Relaxed structures: Im-3m Na(100) on I4/m Nb4N5(001)

5 cells of Na(100) on 2 of Nb4N5(001), with [012] along [110]; the film is strained by +3.8% and +3.8% in the plane and −4.3% along its normal. The learned potential PET-MAD placed the film on the substrate, for up to three pairs of terminations. DFT then relaxed up to 6 Å on each side of the interface, with the rest of the substrate held and the rest of the film rigid, and the same atoms of each slab alone.

The interface (N60Na30Nb48), relaxed in r2SCAN+rVV10:
138
Lattice="6.8657 6.8657 0 -6.8657 6.8657 0 0 0 35.84" pbc="T T F"
N -3.431 3.431 6.84
N -3.431 10.297 6.84
N 0.688 2.153 6.978
N -0.681 4.706 6.977
N -4.709 6.18 6.979
N 2.157 6.18 6.979
N -2.16 7.548 6.979
N 4.706 7.548 6.979
N 0.688 9.019 6.978
N -0.681 11.572 6.977
Nb -1.376 2.652 7.169
Nb 1.38 4.209 7.172
Nb -2.656 5.482 7.173
Nb 4.21 5.482 7.173
Nb -4.21 8.245 7.168
Nb 2.656 8.245 7.168
Nb -1.376 9.518 7.169
Nb 1.38 11.075 7.172
N -1.384 2.782 9.133
N 1.382 4.081 9.136
N -2.781 5.483 9.135
N 4.085 5.483 9.135
N -4.084 8.248 9.134
N 2.782 8.248 9.134
N -1.384 9.647 9.133
N 1.382 10.947 9.136
Nb 0.677 1.942 9.159
Nb -0.676 4.92 9.155
Nb -4.92 6.186 9.158
Nb 1.946 6.186 9.158
N -6.864 6.863 9.188
N 0.001 6.863 9.188
Nb -1.946 7.544 9.162
Nb 4.92 7.544 9.162
Nb 0.677 8.808 9.159
Nb -0.676 11.785 9.155
N 0.649 2.121 11.303
Nb -1.478 2.711 11.287
N -3.431 3.43 11.304
Nb 1.478 4.153 11.29
N -0.651 4.746 11.301
Nb -2.715 5.386 11.289
Nb 4.15 5.386 11.289
N -4.752 6.22 11.303
N 2.114 6.22 11.303
N -2.116 7.51 11.303
N 4.749 7.51 11.303
Nb -4.152 8.34 11.288
Nb 2.713 8.34 11.288
N 0.649 8.987 11.303
Nb -1.478 9.576 11.287
N -3.431 10.296 11.304
Nb 1.478 11.019 11.29
N -0.651 11.612 11.301
N -0.001 0.001 13.445
N -1.32 2.777 13.4
N 1.32 4.085 13.386
N -2.78 5.547 13.399
N 4.083 5.541 13.391
N 0 6.867 13.445
N -4.085 8.188 13.387
N 2.78 8.186 13.402
N -1.319 9.648 13.389
N 1.319 10.953 13.4
Nb 0.707 1.952 13.476
Nb -0.711 4.917 13.474
Nb -4.917 6.155 13.477
Nb 1.95 6.159 13.48
Nb -1.953 7.578 13.482
Nb 4.912 7.57 13.481
Nb 0.711 8.814 13.48
Nb -0.71 11.782 13.479
Nb 1.478 4.132 15.545
Nb -4.123 8.352 15.543
N 0.642 2.07 15.565
Nb -1.484 2.738 15.572
N 3.433 3.443 15.598
N -0.644 4.796 15.568
Nb -2.738 5.387 15.57
Nb 4.135 5.406 15.562
N -4.795 6.227 15.573
N 2.069 6.225 15.579
N -2.067 7.507 15.577
N 4.793 7.511 15.584
Nb 2.732 8.345 15.578
N 0.638 8.941 15.577
Nb -1.486 9.603 15.552
N 3.428 10.3 15.61
Nb 1.473 11 15.571
N -0.643 11.663 15.573
Nb 0.738 1.976 17.549
Nb -0.731 4.906 17.565
Nb -4.904 6.14 17.57
Nb 1.957 6.136 17.571
Nb -1.983 7.605 17.57
Nb 4.902 7.607 17.591
Nb 0.727 8.836 17.579
Nb -0.737 11.759 17.568
N -1.256 2.792 17.817
N 1.261 4.086 17.756
N -2.797 5.603 17.81
N 4.077 5.587 17.801
N -4.086 8.138 17.762
N 2.787 8.138 17.821
N -1.275 9.651 17.764
N 1.253 10.945 17.819
N 0.006 0.009 17.898
N -0.007 6.87 17.897
Na -3.435 3.441 18.243
Na 3.409 3.414 18.197
Na -0.642 3.152 20.347
Na 3.978 5.393 20.255
Na -3.081 5.657 20.366
Na 0.015 6.782 20.441
Na 2.972 8.231 20.419
Na 0.551 10.625 20.445
Na -6.68 6.986 20.462
Na -3.239 8.945 21.025
Na 1.229 4.541 22.968
Na -3.089 3.251 23.126
Na 5.178 5.904 23.249
Na -0.336 8.699 23.226
Na -4.621 7.07 23.319
Na -0.342 1.775 25.066
Na -1.715 5.894 25.066
Na 2.404 7.267 25.066
Na -3.088 10.013 25.066
Na 1.031 11.387 25.066
Na -3.103 3.136 27.056
Na 1.016 4.509 27.056
Na 5.135 5.882 27.056
Na -4.476 7.255 27.056
Na -0.357 8.628 27.056
Na -0.353 1.763 29.055
Na -1.726 5.882 29.055
Na 2.393 7.255 29.055
Na -3.099 10.002 29.055
Na 1.02 11.375 29.055

The strained slab of Im-3m Na(100) alone (Na30), relaxed in r2SCAN+rVV10:
30
Lattice="6.8657 6.8657 0 -6.8657 6.8657 0 0 0 23.04" pbc="T T F"
Na 0.955 4.578 6.543
Na 5.077 5.953 6.548
Na -4.524 7.303 6.546
Na -3.167 3.198 6.554
Na -0.401 8.693 6.557
Na -0.407 1.824 8.55
Na -3.157 10.071 8.549
Na -1.777 5.952 8.558
Na 2.333 7.318 8.564
Na 0.951 11.439 8.56
Na -3.156 3.21 10.505
Na 0.96 4.57 10.508
Na 5.082 5.951 10.515
Na -4.53 7.325 10.505
Na -0.417 8.695 10.513
Na -0.413 1.835 12.509
Na -1.786 5.955 12.509
Na 2.333 7.328 12.509
Na -3.159 10.074 12.509
Na 0.96 11.447 12.509
Na -3.174 3.197 14.499
Na 0.945 4.57 14.499
Na 5.065 5.943 14.499
Na -4.547 7.316 14.499
Na -0.428 8.689 14.499
Na -0.424 1.824 16.497
Na -1.797 5.943 16.497
Na 2.322 7.316 16.497
Na -3.17 10.062 16.497
Na 0.949 11.436 16.497
